Relaxed surfaces of SrCa2O3 (P-3m1)

Miller indices refer to the conventional cell with roughly a = 3.5 Å, c = 8.5 Å. A slab's termination, or an adsorbate's site, needn't be the most stable one. Unless it was free, the lattice is the bulk crystal's, which may come from another functional.

A (10-12) slab (16 Ca, 24 O and 8 Sr atoms), relaxed in r2SCAN with the first 16 atoms held:
48
Lattice="3.4724 0 0 0 10.4381 0 0 0 32.7379" pbc="T T F"
O 1.736 5.341 12.749
Ca 0 7.034 12.716
Sr 1.736 1.774 15.14
O 0 6.994 15.14
Ca 1.736 8.686 15.107
O 0 10.378 15.073
O 0 3.609 15.207
Ca 1.736 5.301 15.173
O 1.736 8.646 17.531
Sr 0 0.042 17.598
Ca 0 3.568 17.631
O 1.736 5.261 17.598
Ca 0 6.953 17.564
O 1.736 1.876 17.664
Ca 1.736 5.22 20.022
O 0 6.913 19.989
O 1.736 5.136 7.75
Sr 0 7.005 7.659
Ca 0 3.419 7.825
Ca 0 0.046 7.891
O 1.736 1.732 7.884
O 1.736 8.817 7.855
O 0 0.008 10.233
Ca 1.736 1.708 10.224
O 0 3.405 10.164
Sr 1.736 5.262 10.201
O 0 7.078 10.215
Ca 1.736 8.742 10.235
O 1.736 1.669 12.629
Sr 0 3.514 12.68
O 1.736 8.711 12.679
Ca 0 10.41 12.651
O 0 0.148 20.108
Ca 1.736 1.845 20.087
O 0 3.543 20.059
Sr 1.736 8.74 20.058
Ca 0 0.108 22.514
O 1.736 1.808 22.505
Ca 0 3.512 22.503
O 1.736 5.176 22.523
Sr 0 6.992 22.537
O 1.736 8.85 22.573
Ca 1.736 1.77 24.847
O 0 0.084 24.854
O 0 3.437 24.883
Ca 1.736 8.836 24.913
O 0 7.118 24.988
Sr 1.736 5.249 25.079
